Relaxed point defects in Mg5CdS6 (C2/m)

Each is one defect in a periodic cell, named by the atoms that it adds and removes. Nearby atoms may have rearranged, and its site needn't be the most stable one. Unless it was free, the lattice is the bulk crystal's, which may come from another functional.

One interstitial Cu atom (Cd4CuMg20S24), relaxed in r2SCAN with the lattice free:
49
Lattice="-5.4358 5.6007 6.1095 -5.4363 -5.6033 6.1114 7.5488 16.8053 6.0931" pbc="T T T"
Mg -1.135 1.877 3.05
S -3.229 -1.903 4.601
S -3.259 1.93 4.591
S -0.036 3.697 4.587
S 0.008 7.522 4.588
S 3.25 9.301 4.576
Mg -2.202 0.02 6.094
Mg -2.249 3.777 6.076
Mg 1.038 5.593 6.067
Mg -2.207 7.451 6.097
Mg 1.062 9.364 6.078
S 2.238 11.22 7.526
S -4.328 0.027 7.565
S -4.408 3.703 7.597
S -1.067 5.594 7.557
S -4.428 7.506 7.585
S -1.148 9.289 7.566
S 5.434 16.818 7.581
Mg 0.104 7.285 9.025
Cd 0.13 11.481 8.999
Mg -3.302 1.896 9.142
Cd -3.298 5.615 9.144
Mg -3.554 9.338 9.056
Cd -6.566 0.018 9.167
Mg -6.511 3.736 9.178
Mg 3.23 13.096 9.169
Mg -0.083 14.948 9.158
Cd 3.22 16.816 9.164
Cu -1.089 9.42 9.883
S -8.789 0.013 10.724
S -5.521 5.619 10.726
S -2.197 7.537 10.702
S 1.088 9.289 10.669
S -2.294 11.219 10.724
S 1.074 13.159 10.717
S 0.973 16.805 10.708
Mg -4.391 7.479 12.166
Mg 2.082 11.196 12.185
Mg -1.118 13.064 12.186
Mg 2.118 14.979 12.191
Mg -1.106 16.815 12.182
Mg 2.086 18.678 12.189
Mg -1.214 9.368 12.472
S -6.623 7.564 13.673
S -3.385 9.283 13.742
S -3.306 13.112 13.665
S -0.087 14.904 13.696
S -0.086 18.726 13.719
Mg -2.226 14.934 15.222

Cl in place of one S atom (Cd4ClMg20S23, atomic moments summing to 0.4 μB), relaxed in r2SCAN:
48
Lattice="-5.3748 5.5714 6.0574 -5.3748 -5.5714 6.0574 7.4962 5.5714 6.0725" pbc="T T T"
Mg -1.132 1.973 2.933
S -3.16 -1.897 4.564
Cl -0.154 -0.003 4.647
S -3.164 1.899 4.562
S 0.005 3.64 4.553
Mg -2.248 0.001 6.13
Mg 1.114 1.935 6.119
Mg -2.159 3.725 6.068
Mg 4.284 3.744 6.07
Mg -5.371 5.572 6.065
S -4.38 -3.636 7.532
S -1.1 -1.89 7.539
S -1.098 1.888 7.542
S -4.381 3.636 7.534
S -0.969 5.574 7.49
S -4.279 0 7.558
S 2.115 3.682 7.585
S 5.43 5.573 7.572
Mg -6.509 3.595 8.987
Cd -3.144 5.572 9.006
Mg -3.242 -1.89 9.086
Cd -6.47 0.002 9.099
Cd -0.023 -0.001 9.099
Mg -3.243 1.889 9.088
Mg 3.191 1.864 9.105
Mg -0.02 3.706 9.1
Cd 3.208 5.571 9.126
Mg -0.018 7.44 9.102
S -8.657 -0.004 10.643
S -2.227 -0.002 10.637
S -5.366 1.935 10.615
S 1.076 1.898 10.617
S -2.141 3.64 10.649
S 0.979 5.57 10.648
S -2.139 7.503 10.647
S 1.077 9.248 10.623
Mg -4.287 0 12.103
Mg -7.537 1.844 12.123
Mg -1.093 1.828 12.126
Mg 2.104 3.741 12.109
Mg -1.131 5.57 12.091
Mg 2.102 7.4 12.108
Mg -4.257 3.637 12.182
S -3.261 1.886 13.642
S -0.089 3.703 13.608
S -3.234 5.575 13.557
S -0.091 7.436 13.605
Mg -2.186 3.708 15.16

Cl in place of one S atom (Cd4ClMg20S23, charge -1), loosely relaxed in r2SCAN:
48
Lattice="-5.3748 5.5714 6.0574 -5.3748 -5.5714 6.0574 7.4962 5.5714 6.0725" pbc="T T T"
Mg -1.166 1.837 3.119
S -3.208 -1.932 4.549
S -3.23 1.922 4.548
S 0.043 3.616 4.494
S -0.194 -0.026 4.648
Mg 1.086 1.81 5.997
Mg -2.212 -0.02 6.066
Mg -2.184 3.738 6.113
Mg 4.31 3.754 6.107
Cl -4.508 -3.468 7.383
S -0.888 5.545 7.433
S -4.227 -0.034 7.543
S -4.425 3.58 7.453
S 5.464 5.594 7.529
S -1.168 -1.967 7.564
S -1.102 1.903 7.553
S 2.118 3.647 7.572
Cd -6.429 -0.011 9.075
Cd -0.032 -0.006 9.069
Mg -3.224 1.929 9.05
Mg 3.202 1.865 9.093
Mg -6.425 3.71 9.081
Mg -0.034 3.698 9.06
Cd -3.228 5.602 9.061
Cd 3.208 5.567 9.074
Mg -0.066 7.412 9.056
Mg -3.162 -1.832 9.183
S -2.208 0.04 10.636
S -5.317 1.914 10.586
S 1.087 1.891 10.615
S 0.966 5.597 10.625
S 1.069 9.237 10.583
S -8.639 0.007 10.69
S -2.074 3.618 10.659
S -2.053 7.569 10.717
Mg 2.051 3.842 12.013
Mg 2.096 11.025 12.049
Mg -4.231 -0.011 12.103
Mg -7.398 1.797 12.05
Mg -1.079 1.857 12.127
Mg -4.272 3.745 12.06
Mg -1.136 5.577 12.1
Mg 2.083 7.376 12.11
S -3.265 1.916 13.615
S -0.052 3.675 13.631
S -3.219 5.565 13.579
S -0.06 7.445 13.642
Mg -2.184 3.697 15.128

Cl in place of one S atom (Cd8ClMg40S47, charge +1), relaxed in r2SCAN:
96
Lattice="-4.3141 0 12.1224 6.4355 -11.1427 0.0075 6.4355 11.1427 0.0075" pbc="T T T"
S 4.281 -7.485 1.501
S 7.558 -5.6 1.488
S 4.257 -3.665 1.499
S 1.044 -1.859 1.496
S 7.476 -1.9 1.501
S 4.312 0.019 1.481
S 10.804 0.019 1.492
Cl 1.022 1.941 1.472
S 7.477 1.903 1.502
S 4.232 3.657 1.497
S 7.561 5.574 1.486
S 4.262 7.473 1.498
Cd 5.352 -5.563 3.042
Mg 2.142 -3.719 3.04
Mg 8.577 -3.693 3.044
Mg 5.371 -1.879 3.046
Cd 8.566 -0.005 3.041
Mg 5.359 1.869 3.039
Mg 8.565 3.709 3.047
Cd 5.368 5.578 3.036
Mg 5.355 9.277 3.04
Mg 5.237 -9.275 3.119
Cd 2.204 -0.109 3.122
Mg 2.197 3.807 3.112
S 6.464 -7.491 4.545
S 3.214 1.897 4.535
S 3.155 -5.586 4.594
S 6.469 -3.682 4.582
S 3.264 -1.946 4.603
S 9.676 -1.887 4.583
S -0.051 0.022 4.553
S 6.362 -0.003 4.592
S 9.641 1.898 4.607
S 6.442 3.674 4.579
S 3.172 5.596 4.602
S 6.463 7.485 4.577
Mg 4.27 -7.411 6.078
Mg 1.059 -5.568 6.069
Mg 4.29 -3.759 6.088
Mg 1.065 -1.844 6.076
Mg 7.495 -1.84 6.077
Mg -2.159 -0.002 6.07
Mg 4.288 -0.012 6.081
Mg 1.062 1.841 6.065
Mg 7.479 1.836 6.083
Mg 4.283 3.739 6.073
Mg 1.068 5.574 6.071
Mg 4.287 7.422 6.077
S 5.406 -5.587 7.546
S 2.19 0 7.531
S 2.11 3.67 7.545
S 5.403 5.578 7.548
S 2.096 -7.473 7.569
S 2.103 -3.674 7.565
S -1.113 -1.89 7.551
S 5.323 -1.912 7.567
S 8.613 -0.001 7.563
S -1.113 1.9 7.554
S 5.319 1.903 7.557
S 2.106 7.471 7.559
Mg 3.198 -9.276 9.095
Cd 3.2 -5.575 9.095
Mg -0.021 -3.694 9.087
Mg 6.413 -3.721 9.092
Mg 3.202 -1.869 9.096
Cd -0.013 -0.002 9.083
Cd 6.412 -0.003 9.094
Mg 3.218 1.867 9.084
Mg -0.009 3.707 9.085
Mg 6.414 3.711 9.098
Cd 3.201 5.572 9.096
Mg 3.2 9.274 9.088
S 0.985 -5.548 10.642
S 4.29 -3.683 10.638
S 1.078 -1.886 10.633
S 7.503 -1.93 10.629
S 1.114 1.9 10.611
S 4.307 3.674 10.636
S 0.998 5.561 10.648
S 4.291 7.485 10.637
S 4.291 -7.489 10.66
S -2.226 0.023 10.673
S 4.228 -0.003 10.652
S 7.53 1.895 10.665
Mg 8.495 -0.106 12.046
Mg -0.967 1.838 12.033
Mg 2.074 -7.328 12.061
Mg 5.339 -5.569 12.129
Mg 2.12 -3.724 12.127
Mg -1.095 -1.836 12.119
Mg 5.329 -1.846 12.13
Mg 2.132 -0.006 12.128
Mg 5.339 1.84 12.129
Mg 2.133 3.74 12.123
Mg 5.332 5.581 12.128
Mg 2.124 7.4 12.127

Cl in place of one S atom (Cd4ClMg20S23, charge +1), relaxed in HSE06:
48
Lattice="-5.3748 5.5714 6.0574 -5.3748 -5.5714 6.0574 7.4962 5.5714 6.0725" pbc="T T T"
Mg -1.197 1.864 3.119
S 0.028 3.655 4.532
S -3.206 -1.907 4.574
S -0.051 0.018 4.556
S -3.24 1.912 4.592
Mg -2.155 -0.004 6.056
Mg 1.062 1.838 6.054
Mg -2.156 3.746 6.055
Mg 4.276 3.733 6.065
Mg 1.07 5.574 6.067
Cl -4.346 -3.621 7.52
S -1.143 -1.918 7.536
S -4.246 -0.018 7.526
S -1.11 1.909 7.547
S -4.329 3.706 7.546
S -1.065 5.589 7.512
S 2.108 3.669 7.552
S 5.439 5.589 7.552
Cd -6.455 0.004 9.078
Cd -0.012 0.01 9.076
Mg -3.211 1.862 9.072
Mg 3.203 1.865 9.096
Mg -6.452 3.717 9.078
Mg -0.006 3.694 9.088
Cd 3.197 5.573 9.087
Mg -0.031 7.433 9.064
Mg -3.175 -1.756 9.164
Cd -3.165 5.455 9.181
S -5.316 1.914 10.592
S 0.974 5.588 10.631
S -2.171 7.474 10.583
S 1.053 9.216 10.605
S -8.661 0.015 10.661
S -2.194 0.017 10.671
S 1.107 1.903 10.651
S -2.102 3.619 10.659
Mg -7.408 1.838 12.011
Mg 2.063 11.039 12.034
Mg -4.305 3.734 12.126
Mg 2.078 3.822 12.055
Mg -1.092 5.574 12.128
Mg 2.102 7.406 12.136
Mg -1.071 1.824 12.155
S -3.272 1.904 13.615
S -0.018 3.651 13.632
S -3.185 5.566 13.585
S -0.053 7.485 13.61
Mg -2.18 3.707 15.142

Cl in place of one S atom (Cd4ClMg20S23, atomic moments summing to 0.5 μB), loosely relaxed in HSE06:
48
Lattice="-5.3748 5.5714 6.0574 -5.3748 -5.5714 6.0574 7.4962 5.5714 6.0725" pbc="T T T"
Mg -1.188 1.853 3.109
S 0.016 3.652 4.517
S -3.206 -1.928 4.558
S -0.119 0.009 4.592
S -3.233 1.92 4.565
Mg 1.066 1.836 6.025
Mg -2.176 -0.007 6.054
Mg -2.168 3.746 6.063
Mg 4.277 3.734 6.071
Cl -4.397 -3.572 7.484
S -1.141 -1.924 7.538
S -4.244 -0.03 7.525
S -1.101 1.91 7.545
S -4.375 3.642 7.488
S -1 5.58 7.468
S 5.441 5.588 7.534
S 2.099 3.656 7.555
Cd -6.449 0 9.067
Cd -0.02 0.007 9.059
Mg -3.216 1.884 9.055
Mg 3.197 1.86 9.085
Mg -6.441 3.721 9.063
Mg -0.013 3.699 9.079
Cd 3.195 5.568 9.079
Mg -0.046 7.422 9.056
Mg -3.174 -1.782 9.165
Cd -3.183 5.481 9.155
S -2.201 0.019 10.648
S -5.322 1.913 10.576
S 1.1 1.889 10.634
S 0.969 5.585 10.628
S -2.125 7.523 10.632
S 1.049 9.223 10.58
S -8.652 0.017 10.658
S -2.083 3.605 10.668
Mg -7.39 1.83 12.01
Mg 2.074 3.821 12.033
Mg 2.07 11.019 12.022
Mg -4.285 -0.004 12.111
Mg -1.075 1.824 12.147
Mg -4.302 3.735 12.104
Mg -1.108 5.577 12.114
Mg 2.096 7.396 12.114
S -3.276 1.913 13.615
S -0.021 3.657 13.627
S -3.2 5.567 13.573
S -0.055 7.469 13.617
Mg -2.181 3.709 15.129

Cl in place of one S atom (Cd4ClMg20S23, charge -1), relaxed in HSE06:
48
Lattice="-5.3748 5.5714 6.0574 -5.3748 -5.5714 6.0574 7.4962 5.5714 6.0725" pbc="T T T"
Mg -1.161 1.84 3.118
S -3.208 -1.932 4.55
S -3.232 1.921 4.546
S 0.036 3.622 4.498
S -0.197 -0.014 4.661
Mg 1.084 1.819 6.002
Mg -2.211 -0.016 6.074
Mg -2.188 3.744 6.106
Mg 4.311 3.76 6.111
Cl -4.497 -3.477 7.387
S -4.432 3.551 7.432
S -0.884 5.551 7.413
S -4.234 -0.035 7.542
S -1.1 1.913 7.55
S 5.458 5.594 7.534
S -1.166 -1.961 7.557
S 2.115 3.65 7.579
Cd -6.432 -0.006 9.079
Cd -0.031 -0.003 9.058
Mg -3.217 1.925 9.052
Mg 3.201 1.864 9.092
Mg -6.419 3.717 9.08
Mg -0.038 3.702 9.063
Cd -3.217 5.575 9.072
Cd 3.2 5.566 9.08
Mg -0.073 7.413 9.052
Mg -3.167 -1.827 9.178
S -2.203 0.033 10.633
S -5.315 1.918 10.583
S 1.094 1.883 10.612
S 0.959 5.593 10.622
S 1.067 9.237 10.567
S -8.638 0.013 10.682
S -2.063 3.599 10.686
S -2.056 7.591 10.725
Mg -7.389 1.803 12.04
Mg 2.051 3.836 12.011
Mg 2.097 11.017 12.044
Mg -4.231 -0.012 12.096
Mg -1.069 1.843 12.141
Mg -4.277 3.745 12.068
Mg -1.137 5.582 12.102
Mg 2.071 7.366 12.098
S -3.27 1.916 13.623
S -0.044 3.68 13.639
S -3.219 5.567 13.577
S -0.064 7.447 13.647
Mg -2.181 3.699 15.127

Ga in place of one Cd atom (Cd7GaMg40S48, charge +1), relaxed in r2SCAN:
96
Lattice="-4.3141 0 12.1224 6.4355 -11.1427 0.0075 6.4355 11.1427 0.0075" pbc="T T T"
S 1.059 -1.911 1.491
S 7.477 -1.901 1.505
S 4.345 -0.022 1.481
S 10.781 0.022 1.489
S 1.042 1.9 1.497
S 7.495 1.911 1.499
S 4.245 3.677 1.497
S 7.56 5.571 1.491
S 4.245 7.465 1.496
S 4.332 -7.344 1.597
S 7.436 -5.572 1.575
S 4.331 -3.799 1.597
Mg 5.358 -9.28 3.038
Ga 5.354 -5.572 3.04
Mg 2.135 -3.703 3.036
Mg 8.579 -3.704 3.04
Mg 5.358 -1.863 3.038
Cd 2.14 0 3.035
Cd 8.575 -0.001 3.042
Mg 5.357 1.867 3.038
Mg 2.144 3.703 3.033
Mg 8.571 3.703 3.044
Cd 5.358 5.571 3.038
Mg 5.358 9.275 3.038
S 6.383 -7.344 4.48
S 3.279 -5.572 4.503
S 6.383 -3.8 4.479
S 3.238 -1.901 4.571
S 9.655 -1.911 4.586
S -0.066 0.021 4.588
S 6.37 -0.022 4.596
S 3.22 1.911 4.578
S 9.674 1.9 4.579
S 6.47 3.676 4.58
S 3.155 5.571 4.586
S 6.47 7.466 4.581
Mg 4.275 -11.14 6.074
Mg 4.274 -7.41 6.076
Mg 4.274 -3.733 6.076
Mg 1.063 -1.835 6.067
Mg 7.504 -1.821 6.092
Mg 4.275 -0.004 6.074
Mg 1.069 1.821 6.085
Mg 7.499 1.835 6.075
Mg 4.279 3.737 6.071
Mg 1.067 5.571 6.076
Mg 7.488 5.571 6.081
Mg 4.279 7.405 6.071
S 2.106 -7.459 7.543
S 5.401 -5.572 7.548
S 2.106 -3.684 7.543
S 5.331 -1.916 7.549
S -1.104 1.915 7.542
S 2.093 3.667 7.546
S 2.093 7.476 7.546
S -1.116 -1.901 7.556
S 2.188 -0.015 7.555
S 8.624 0.014 7.562
S 5.32 1.9 7.564
S 5.389 5.571 7.558
Mg 3.2 -9.265 9.099
Cd 3.201 -5.572 9.1
Mg -0.017 -3.71 9.094
Mg 6.418 -3.71 9.105
Mg 3.2 -1.879 9.099
Cd -0.017 -0.001 9.096
Cd 6.418 0 9.103
Mg 3.2 1.859 9.099
Mg -0.017 3.71 9.098
Mg 6.418 3.709 9.102
Cd 3.2 5.571 9.099
Mg 3.201 9.283 9.1
S 7.517 -1.901 10.642
S -2.223 0.015 10.637
S 4.212 -0.016 10.644
S 1.082 1.9 10.635
S 1.012 5.571 10.642
S 4.295 -7.46 10.656
S 0.999 -5.572 10.65
S 4.295 -3.683 10.656
S 1.07 -1.916 10.65
S 7.506 1.916 10.658
S 4.308 3.667 10.653
S 4.308 7.475 10.653
Mg 2.127 -7.409 12.124
Mg 2.127 -3.734 12.124
Mg -1.104 -1.822 12.106
Mg 5.338 -1.835 12.132
Mg -4.31 0.003 12.118
Mg 2.126 -0.004 12.126
Mg -1.097 1.835 12.125
Mg 5.332 1.82 12.114
Mg 2.122 3.737 12.128
Mg -1.089 5.571 12.119
Mg 5.334 5.571 12.123
Mg 2.122 7.405 12.128

Ga in place of one Cd atom (Cd7GaMg40S48, charge -1), relaxed in r2SCAN:
96
Lattice="-4.3141 0 12.1224 6.4355 -11.1427 0.0075 6.4355 11.1427 0.0075" pbc="T T T"
Mg 6.426 -7.397 0.036
Mg 3.236 -5.572 0.037
Mg 6.426 -3.746 0.036
Mg 9.654 -1.849 0.018
Mg 6.43 0.001 0.015
Mg 12.865 -0.002 0.023
Mg 3.219 1.849 0.01
Mg 6.44 3.732 0.015
Mg 6.439 7.411 0.014
S 7.621 -5.571 1.444
S 4.226 -7.539 1.454
S 4.226 -3.604 1.453
S 1.033 -1.899 1.5
S 7.478 -1.897 1.499
S 4.337 0.013 1.483
S 10.773 -0.012 1.491
S 1.043 1.897 1.492
S 7.469 1.898 1.508
S 4.267 3.67 1.506
S 7.558 5.572 1.489
S 4.267 7.472 1.506
Mg 5.357 -9.255 3.039
Ga 5.356 -5.572 3.038
Mg 2.164 -3.717 3.037
Mg 8.549 -3.717 3.04
Mg 5.356 -1.888 3.038
Cd 2.139 0 3.034
Cd 8.574 0 3.042
Mg 5.356 1.865 3.039
Mg 2.113 3.717 3.032
Mg 8.599 3.716 3.043
Cd 5.356 5.571 3.038
Mg 5.356 9.278 3.038
S 6.487 -7.539 4.623
S 3.092 -5.572 4.632
S 6.488 -3.604 4.622
S 3.235 -1.897 4.577
S 9.679 -1.899 4.576
S -0.06 -0.014 4.586
S 6.376 0.012 4.593
S 3.244 1.899 4.569
S 9.67 1.897 4.585
S 6.446 3.67 4.57
S 3.155 5.57 4.587
S 6.446 7.473 4.57
Mg 4.287 -7.397 6.041
Mg 7.476 -5.571 6.039
Mg 4.286 -3.746 6.04
Mg 1.059 -1.849 6.059
Mg 7.504 -1.829 6.076
Mg -2.153 -0.002 6.053
Mg 4.283 0.002 6.061
Mg 1.068 1.828 6.068
Mg 7.494 1.848 6.066
Mg 4.274 3.732 6.062
Mg 7.485 5.572 6.079
Mg 4.274 7.41 6.061
S 5.403 -5.571 7.547
S 2.185 0.003 7.536
S 8.62 -0.003 7.543
S 5.403 5.572 7.544
S 2.103 -7.481 7.57
S 2.104 -3.662 7.571
S -1.118 -1.905 7.554
S 5.31 -1.899 7.567
S -1.125 1.898 7.56
S 5.318 1.905 7.562
S 2.105 3.675 7.566
S 2.105 7.467 7.567
Mg 3.199 -9.278 9.099
Cd 3.199 -5.572 9.099
Mg -0.016 -3.704 9.098
Mg 6.415 -3.703 9.101
Mg 3.199 -1.865 9.099
Cd -0.018 0 9.096
Cd 6.417 0 9.103
Mg 3.199 1.871 9.099
Mg -0.021 3.703 9.093
Mg 6.419 3.703 9.105
Cd 3.199 5.571 9.099
Mg 3.199 9.271 9.099
S 4.295 -7.481 10.628
S 4.295 -3.662 10.628
S 1.087 -1.899 10.631
S 7.516 -1.905 10.645
S 1.081 1.905 10.637
S 7.523 1.899 10.639
S 4.294 3.675 10.631
S 4.295 7.468 10.632
S 0.996 -5.572 10.652
S -2.222 -0.003 10.655
S 4.214 0.002 10.663
S 0.996 5.571 10.655
Mg -1.105 -1.829 12.123
Mg 5.33 1.829 12.13
Mg -1.086 5.571 12.12

Ga in place of one Cd atom (Cd7GaMg40S48, atomic moments summing to 0.7 μB), relaxed in r2SCAN:
96
Lattice="-4.3141 0 12.1224 6.4355 -11.1427 0.0075 6.4355 11.1427 0.0075" pbc="T T T"
Mg 6.435 -7.407 0.014
Mg 3.223 -5.571 0.009
Mg 9.645 -5.572 0.017
Mg 6.435 -3.736 0.014
Mg 3.222 -1.846 0.009
Mg 9.653 -1.837 0.012
Mg 3.217 1.837 0.004
Mg 9.658 1.846 0.017
Mg 6.434 3.736 0.009
Mg 6.434 7.407 0.009
S 4.281 -7.441 1.526
S 7.522 -5.571 1.512
S 4.281 -3.702 1.526
S 1.046 -1.905 1.495
S 7.478 -1.895 1.502
S 4.344 -0.005 1.482
S 10.779 0.005 1.49
S 1.043 1.895 1.494
S 7.482 1.905 1.503
S 4.253 3.673 1.5
S 7.556 5.571 1.488
S 4.253 7.47 1.5
Mg 5.357 -9.273 3.038
Ga 5.357 -5.572 3.038
Mg 2.147 -3.707 3.036
Mg 8.567 -3.707 3.041
Mg 5.357 -1.87 3.038
Cd 2.139 0 3.034
Cd 8.575 0 3.042
Mg 5.357 1.868 3.038
Mg 2.132 3.707 3.033
Mg 8.583 3.707 3.043
Cd 5.357 5.571 3.038
Mg 5.357 9.274 3.038
S 6.433 -7.441 4.55
S 6.433 -3.702 4.55
S 3.193 -5.571 4.564
S 3.236 -1.895 4.574
S 9.668 -1.905 4.581
S -0.065 0.004 4.587
S 6.371 -0.005 4.594
S 3.232 1.905 4.574
S 9.671 1.895 4.582
S 6.461 3.673 4.576
S 3.158 5.571 4.589
S 6.461 7.47 4.576
Mg 4.279 -7.407 6.063
Mg 1.069 -5.571 6.06
Mg 7.491 -5.571 6.067
Mg 4.279 -3.736 6.063
Mg 1.061 -1.837 6.064
Mg 7.492 -1.846 6.067
Mg 4.276 0.001 6.07
Mg 10.711 -0.001 6.078
Mg 1.056 1.846 6.06
Mg 7.497 1.837 6.072
Mg 4.28 3.735 6.068
Mg 4.28 7.407 6.068
S 2.182 -0.002 7.544
S 5.402 5.571 7.546
S 2.105 -7.469 7.554
S 5.398 -5.571 7.551
S 2.106 -3.674 7.554
S -1.115 -1.903 7.555
S 5.321 -1.907 7.56
S 8.618 0.002 7.551
S -1.114 1.907 7.553
S 5.32 1.903 7.562
S 2.1 3.672 7.557
S 2.1 7.471 7.557
Mg 3.2 -9.273 9.099
Cd 3.2 -5.571 9.099
Mg -0.016 -3.708 9.092
Mg 6.416 -3.708 9.106
Mg 3.2 -1.869 9.099
Cd -0.018 0 9.096
Cd 6.418 0 9.103
Mg 3.2 1.865 9.099
Mg -0.019 3.708 9.099
Mg 6.419 3.708 9.1
Cd 3.2 5.571 9.099
Mg 3.2 9.278 9.099
S 4.294 -7.469 10.644
S 1.002 -5.571 10.648
S 4.294 -3.674 10.644
S 1.079 -1.907 10.638
S 7.515 -1.903 10.644
S -2.218 0.002 10.647
S 1.08 1.903 10.637
S 7.514 1.907 10.646
S 4.3 3.671 10.642
S 4.3 7.471 10.642
S 4.218 -0.002 10.655
S 0.998 5.571 10.653
Mg -4.311 -0.001 12.121
Mg 2.124 0.001 12.128

Ga in place of one Cd atom (Cd3GaMg20S24, charge +1), relaxed in HSE06:
48
Lattice="-5.3748 5.5714 6.0574 -5.3748 -5.5714 6.0574 7.4962 5.5714 6.0725" pbc="T T T"
Mg -1.081 1.848 3.024
S -0.059 3.788 4.454
S -3.203 -1.899 4.571
S -0.053 -0.005 4.587
S -3.203 1.893 4.57
Mg -2.166 -0.003 6.053
Mg 1.064 1.818 6.068
Mg -2.164 3.738 6.06
Mg 4.272 3.748 6.051
Mg -5.372 5.569 6.054
S -4.331 -3.68 7.535
S -1.117 -1.909 7.529
S -1.117 1.903 7.53
S 2.112 3.648 7.535
S -4.331 3.675 7.534
S -1.022 5.568 7.53
S 5.388 5.568 7.532
S -4.382 -0.005 7.613
Mg -3.232 -1.867 9.077
Ga -6.455 0 9.085
Cd -0.018 -0.004 9.088
Mg -3.234 1.86 9.076
Mg 3.193 1.864 9.1
Mg -6.455 3.715 9.082
Mg -0.019 3.709 9.09
Cd -3.22 5.569 9.081
Cd 3.181 5.567 9.099
Mg -0.02 7.428 9.089
S -8.526 -0.004 10.546
S -5.434 1.772 10.512
S -2.219 -0.003 10.633
S 1.078 1.902 10.648
S -2.152 3.645 10.642
S -2.151 7.49 10.642
S 1.08 9.233 10.65
S 0.984 5.569 10.651
Mg -4.307 -0.004 12.116
Mg -7.539 1.826 12.117
Mg -1.103 1.816 12.108
Mg 2.125 3.737 12.118
Mg -4.308 3.752 12.13
Mg -1.11 5.568 12.117
Mg 2.126 7.399 12.12
S -3.263 1.917 13.592
S -3.191 5.57 13.605
S 0.024 3.798 13.728
S 0.022 7.343 13.723
Mg -2.182 3.702 15.158

Ga in place of one Cd atom (Cd3GaMg20S24, atomic moments summing to 0.7 μB), relaxed in HSE06:
48
Lattice="-5.3748 5.5714 6.0574 -5.3748 -5.5714 6.0574 7.4962 5.5714 6.0725" pbc="T T T"
Mg -1.081 1.86 3.024
S -0.001 3.694 4.537
S -3.21 -1.908 4.561
S -0.072 -0.002 4.582
S -3.21 1.9 4.561
Mg -2.17 -0.003 6.057
Mg 1.053 1.837 6.054
Mg -2.157 3.735 6.05
Mg 4.284 3.728 6.066
S -4.325 -3.671 7.545
S -1.119 -1.909 7.548
S -1.12 1.904 7.548
S -4.324 3.666 7.545
S -1.029 5.568 7.528
S 5.407 5.567 7.538
S -4.291 -0.004 7.555
S 2.108 3.658 7.55
Mg -3.24 -1.861 9.088
Ga -6.456 -0.003 9.081
Cd -0.019 -0.003 9.089
Mg -3.24 1.855 9.087
Mg 3.2 1.854 9.091
Mg -6.454 3.705 9.082
Mg -0.019 3.704 9.089
Cd -3.235 5.568 9.087
Cd 3.198 5.568 9.092
Mg -0.02 7.432 9.089
S -8.618 -0.003 10.609
S -2.209 -0.002 10.65
S -5.376 1.87 10.595
S 1.08 1.903 10.63
S -2.145 3.658 10.628
S -2.146 7.479 10.628
S 1.081 9.232 10.63
S 0.991 5.568 10.65
Mg -10.74 -0.003 12.105
Mg -4.314 -0.003 12.108
Mg -7.531 1.83 12.109
Mg -1.091 1.837 12.125
Mg -4.323 3.728 12.111
Mg 2.118 3.735 12.127
Mg -1.099 5.569 12.128
Mg 2.118 7.401 12.128
S -3.269 1.908 13.609
S -0.038 3.696 13.641
S -3.204 5.567 13.586
S -0.038 7.442 13.641
Mg -2.173 3.71 15.149

Ga in place of one Cd atom (Cd3GaMg20S24, charge -1), relaxed in HSE06:
48
Lattice="-5.3748 5.5714 6.0574 -5.3748 -5.5714 6.0574 7.4962 5.5714 6.0725" pbc="T T T"
Mg -1.081 1.891 3.025
S -3.21 -1.92 4.555
S -0.082 -0.004 4.571
S -3.211 1.913 4.554
S 0.062 3.603 4.623
Mg -2.144 -0.003 6.046
Mg -2.147 3.74 6.033
Mg -5.387 -1.831 6.073
Mg -5.388 1.824 6.074
Mg 1.066 1.828 6.068
Mg 4.271 3.736 6.053
Mg 7.479 5.568 6.074
S -4.182 -0.003 7.482
S -1.046 5.568 7.528
S 5.417 5.569 7.549
S -4.324 -3.659 7.551
S -1.116 -1.916 7.565
S -1.116 1.911 7.567
S -4.324 3.654 7.551
S 2.104 3.671 7.57
Mg -3.259 -1.857 9.087
Ga -6.455 -0.003 9.082
Cd -0.019 -0.003 9.089
Mg 3.22 1.85 9.092
Mg -3.258 1.85 9.087
Mg -6.455 3.674 9.081
Mg -0.019 3.707 9.089
Cd -3.251 5.568 9.085
Cd 3.213 5.568 9.095
Mg -0.02 7.429 9.088
S 1.077 1.911 10.611
S -2.141 3.674 10.606
S -2.142 7.464 10.608
S 1.078 9.224 10.611
S -8.727 -0.004 10.682
S -2.216 -0.003 10.659
S -5.313 1.963 10.68
S 1.005 5.568 10.651
Mg -4.338 -0.002 12.103
Mg -7.523 1.824 12.092
Mg -1.105 1.829 12.11
Mg -4.307 3.736 12.126
Mg -1.077 5.568 12.134
S -3.271 1.893 13.631
S -0.1 3.603 13.555
S -3.198 5.569 13.577
S -0.1 7.533 13.555
Mg -2.155 3.715 15.149

Ge in place of one Mg atom (Cd4GeMg19S24, charge -2), relaxed in r2SCAN:
48
Lattice="-5.3748 5.5714 6.0574 -5.3748 -5.5714 6.0574 7.4962 5.5714 6.0725" pbc="T T T"
Ge -1.076 1.888 3.029
S -3.156 -1.927 4.59
S -3.215 1.965 4.641
S 0.047 3.725 4.605
S -0.068 -0.037 4.674
Mg -2.174 0.011 6.07
Mg 1.066 1.837 6.061
Mg 4.265 3.731 6.074
Mg -2.156 3.755 6.097
Mg 1.112 5.601 6.099
S -4.296 -3.61 7.49
S -4.241 0.003 7.544
S 2.078 3.633 7.545
S -4.354 3.652 7.549
S 5.435 5.534 7.461
S -0.981 5.579 7.521
S -1.102 -1.883 7.583
S -1.104 1.909 7.577
Mg -3.221 -1.866 9.092
Cd -6.447 0.008 9.091
Cd -0.01 0.012 9.098
Mg -3.23 1.893 9.089
Mg 3.213 1.899 9.105
Mg -6.447 3.726 9.092
Mg -0.006 3.722 9.1
Cd -3.239 5.583 9.095
Cd 3.222 5.586 9.103
Mg -0.009 7.444 9.096
S -8.652 0.007 10.637
S -2.22 0.016 10.645
S -5.356 1.904 10.605
S 1.088 1.908 10.617
S -2.099 3.632 10.645
S -2.103 7.519 10.643
S 1.077 9.258 10.617
S 0.954 5.585 10.68
Mg -10.714 0.01 12.11
Mg -7.488 1.846 12.119
Mg -1.084 1.839 12.138
Mg -4.287 3.733 12.123
Mg 2.137 3.756 12.096
Mg -1.133 5.6 12.101
Mg 2.101 7.42 12.135
S -3.295 1.958 13.601
S -0.068 3.724 13.597
S -3.173 5.587 13.615
S -0.032 7.478 13.643
Mg -2.173 3.703 15.166
